Relaxed structures from a DFT study of ZnCl2 adsorbed on Cu(111)

They can include metastable forms and reference structures, such as a clean host or a free molecule. Learned potentials proposed many of the starting structures, and made any amorphous part.

A slab (Cl2Cu64Zn), relaxed in rev-vdW-DF2 with the first 32 atoms held:
67
Lattice="10.2041 0 0 -5.102 8.837 0 0 0 22.5" pbc="T T F"
Cu 1.276 0.736 6
Cu 3.826 0.736 6
Cu 6.378 0.736 6
Cu 8.929 0.736 6
Cu 0 2.946 6
Cu 2.551 2.946 6
Cu 5.102 2.946 6
Cu 7.653 2.946 6
Cu -1.276 5.155 6
Cu 1.275 5.155 6
Cu 3.826 5.155 6
Cu 6.378 5.155 6
Cu -2.551 7.364 6
Cu 0 7.364 6
Cu 2.551 7.364 6
Cu 5.102 7.364 6
Cu 0 0 8.083
Cu 2.551 0 8.083
Cu 5.102 0 8.083
Cu 7.653 0 8.083
Cu -1.276 2.209 8.083
Cu 1.275 2.209 8.083
Cu 3.826 2.209 8.083
Cu 6.378 2.209 8.083
Cu -2.551 4.418 8.083
Cu 0 4.418 8.083
Cu 2.551 4.418 8.083
Cu 5.102 4.418 8.083
Cu -3.827 6.628 8.083
Cu -1.276 6.628 8.083
Cu 1.276 6.628 8.083
Cu 3.826 6.628 8.083
Cu -0.038 1.495 10.137
Cu 2.515 1.497 10.142
Cu -0.036 5.886 10.138
Cu 2.53 5.904 10.114
Cu -3.865 8.12 10.142
Cu -1.325 8.129 10.114
Cu 1.263 8.135 10.138
Cu 5.092 1.478 10.189
Cu 7.607 1.483 10.189
Cu -1.307 3.718 10.189
Cu 1.244 3.702 10.152
Cu 3.798 3.698 10.154
Cu 6.351 3.698 10.153
Cu -2.56 5.898 10.19
Cu 5.074 5.909 10.154
Cu 3.794 8.119 10.152
Cu -0.084 7.413 12.057
Cu 1.231 0.763 12.212
Cu 3.762 0.769 12.196
Cu 8.908 0.757 12.202
Cu -0.028 2.954 12.202
Cu 2.518 2.964 12.208
Cu 5.065 2.975 12.214
Cu 7.614 2.969 12.214
Cu 1.284 5.17 12.186
Cu 3.797 5.173 12.235
Cu 6.334 5.174 12.214
Cu -2.611 7.405 12.196
Cu 2.544 7.351 12.185
Cu 5.07 7.385 12.208
Cu 6.34 0.747 12.369
Cu -1.302 5.183 12.37
Zn 1.089 6.74 14.123
Cl 6.299 0.138 14.741
Cl -0.784 5.52 14.742

A slab (Cl2Cu64Zn), relaxed in rev-vdW-DF2 with the first 32 atoms held:
67
Lattice="10.2041 0 0 -5.102 8.837 0 0 0 22.5" pbc="T T F"
Cu 1.276 0.736 6
Cu 3.826 0.736 6
Cu 6.378 0.736 6
Cu 8.929 0.736 6
Cu 0 2.946 6
Cu 2.551 2.946 6
Cu 5.102 2.946 6
Cu 7.653 2.946 6
Cu -1.276 5.155 6
Cu 1.275 5.155 6
Cu 3.826 5.155 6
Cu 6.378 5.155 6
Cu -2.551 7.364 6
Cu 0 7.364 6
Cu 2.551 7.364 6
Cu 5.102 7.364 6
Cu 0 0 8.083
Cu 2.551 0 8.083
Cu 5.102 0 8.083
Cu 7.653 0 8.083
Cu -1.276 2.209 8.083
Cu 1.275 2.209 8.083
Cu 3.826 2.209 8.083
Cu 6.378 2.209 8.083
Cu -2.551 4.418 8.083
Cu 0 4.418 8.083
Cu 2.551 4.418 8.083
Cu 5.102 4.418 8.083
Cu -3.827 6.628 8.083
Cu -1.276 6.628 8.083
Cu 1.276 6.628 8.083
Cu 3.826 6.628 8.083
Cu -0.054 1.504 10.115
Cu 2.534 1.509 10.139
Cu 7.61 1.494 10.142
Cu -1.316 3.709 10.142
Cu 6.335 3.706 10.137
Cu -3.866 8.097 10.139
Cu -1.301 8.115 10.115
Cu 5.065 1.493 10.153
Cu 1.261 3.689 10.19
Cu 3.777 3.694 10.189
Cu -2.587 5.914 10.153
Cu -0.033 5.909 10.154
Cu 2.52 5.909 10.153
Cu 5.067 5.929 10.189
Cu 1.244 8.12 10.154
Cu 3.813 8.11 10.19
Cu 1.184 0.789 12.057
Cu 3.812 0.726 12.189
Cu 6.339 0.76 12.208
Cu 8.862 0.78 12.197
Cu -0.072 2.982 12.196
Cu 5.075 2.969 12.203
Cu 7.602 2.975 12.213
Cu -1.315 5.177 12.209
Cu 1.232 5.188 12.215
Cu 3.782 5.181 12.215
Cu 6.344 5.166 12.203
Cu -2.549 7.383 12.189
Cu -0.036 7.385 12.235
Cu 2.501 7.386 12.215
Cu 2.507 2.959 12.371
Cu 5.069 7.395 12.372
Zn 2.348 0.118 14.127
Cl 2.468 2.35 14.746
Cl 5.576 7.735 14.744

A slab (Cl2Cu64Zn), relaxed in rev-vdW-DF2 with the first 32 atoms held:
67
Lattice="10.2041 0 0 -5.102 8.837 0 0 0 22.5" pbc="T T F"
Cu 1.276 0.736 6
Cu 3.826 0.736 6
Cu 6.378 0.736 6
Cu 8.929 0.736 6
Cu 0 2.946 6
Cu 2.551 2.946 6
Cu 5.102 2.946 6
Cu 7.653 2.946 6
Cu -1.276 5.155 6
Cu 1.275 5.155 6
Cu 3.826 5.155 6
Cu 6.378 5.155 6
Cu -2.551 7.364 6
Cu 0 7.364 6
Cu 2.551 7.364 6
Cu 5.102 7.364 6
Cu 0 0 8.083
Cu 2.551 0 8.083
Cu 5.102 0 8.083
Cu 7.653 0 8.083
Cu -1.276 2.209 8.083
Cu 1.275 2.209 8.083
Cu 3.826 2.209 8.083
Cu 6.378 2.209 8.083
Cu -2.551 4.418 8.083
Cu 0 4.418 8.083
Cu 2.551 4.418 8.083
Cu 5.102 4.418 8.083
Cu -3.827 6.628 8.083
Cu -1.276 6.628 8.083
Cu 1.276 6.628 8.083
Cu 3.826 6.628 8.083
Cu 5.067 1.492 10.146
Cu 7.622 1.492 10.147
Cu -1.321 3.706 10.121
Cu 1.242 3.721 10.13
Cu 3.807 3.708 10.123
Cu 6.343 3.706 10.145
Cu -2.586 5.916 10.145
Cu 5.069 5.916 10.145
Cu -1.308 8.114 10.147
Cu 1.243 8.117 10.149
Cu 3.791 8.115 10.146
Cu -0.022 1.471 10.152
Cu 2.502 1.471 10.15
Cu -0.02 5.899 10.182
Cu 2.504 5.901 10.181
Cu -3.863 8.139 10.184
Cu -0.08 2.974 12.11
Cu 2.547 2.974 12.108
Cu 3.802 0.753 12.198
Cu 6.336 0.759 12.212
Cu 8.867 0.75 12.201
Cu 5.069 2.968 12.201
Cu 7.604 2.968 12.199
Cu -1.339 5.174 12.207
Cu 3.807 5.175 12.209
Cu 6.335 5.18 12.211
Cu -2.587 7.382 12.203
Cu -0.04 7.39 12.204
Cu 2.509 7.389 12.206
Cu 5.052 7.382 12.205
Cu 1.233 0.767 12.366
Cu 1.234 5.166 12.357
Zn 1.238 3.143 14.187
Cl 1.211 1.015 14.88
Cl 1.258 5.217 14.979

A slab (Cl2Cu64Zn), relaxed in rev-vdW-DF2 with the first 32 atoms held:
67
Lattice="10.2041 0 0 -5.102 8.837 0 0 0 22.5" pbc="T T F"
Cu 1.276 0.736 6
Cu 3.826 0.736 6
Cu 6.378 0.736 6
Cu 8.929 0.736 6
Cu 0 2.946 6
Cu 2.551 2.946 6
Cu 5.102 2.946 6
Cu 7.653 2.946 6
Cu -1.276 5.155 6
Cu 1.275 5.155 6
Cu 3.826 5.155 6
Cu 6.378 5.155 6
Cu -2.551 7.364 6
Cu 0 7.364 6
Cu 2.551 7.364 6
Cu 5.102 7.364 6
Cu 0 0 8.083
Cu 2.551 0 8.083
Cu 5.102 0 8.083
Cu 7.653 0 8.083
Cu -1.276 2.209 8.083
Cu 1.275 2.209 8.083
Cu 3.826 2.209 8.083
Cu 6.378 2.209 8.083
Cu -2.551 4.418 8.083
Cu 0 4.418 8.083
Cu 2.551 4.418 8.083
Cu 5.102 4.418 8.083
Cu -3.827 6.628 8.083
Cu -1.276 6.628 8.083
Cu 1.276 6.628 8.083
Cu 3.826 6.628 8.083
Cu -0.027 1.484 10.146
Cu -1.288 3.712 10.121
Cu 3.783 3.708 10.146
Cu 6.354 3.703 10.103
Cu -3.852 8.107 10.139
Cu -1.307 8.114 10.138
Cu 3.803 8.109 10.147
Cu 2.521 1.506 10.171
Cu 5.085 1.474 10.159
Cu 7.606 1.476 10.168
Cu 1.257 3.707 10.161
Cu -2.591 5.901 10.16
Cu -0.014 5.902 10.171
Cu 2.525 5.903 10.168
Cu 5.068 5.884 10.198
Cu 1.242 8.132 10.181
Cu 5.066 2.972 12.104
Cu 7.668 2.985 12.122
Cu 1.234 0.733 12.206
Cu 3.78 0.731 12.197
Cu 8.912 0.748 12.202
Cu -0.048 2.945 12.173
Cu 2.509 2.912 12.246
Cu -1.321 5.18 12.223
Cu 1.197 5.207 12.25
Cu -2.591 7.378 12.21
Cu -0.057 7.392 12.206
Cu 2.526 7.415 12.185
Cu 5.082 7.387 12.211
Cu 3.821 5.203 12.276
Cu 6.366 5.159 12.3
Cu 6.34 0.763 12.364
Zn 6.4 3.494 14.148
Cl 2.454 4.394 14.106
Cl 6.192 1.246 14.749
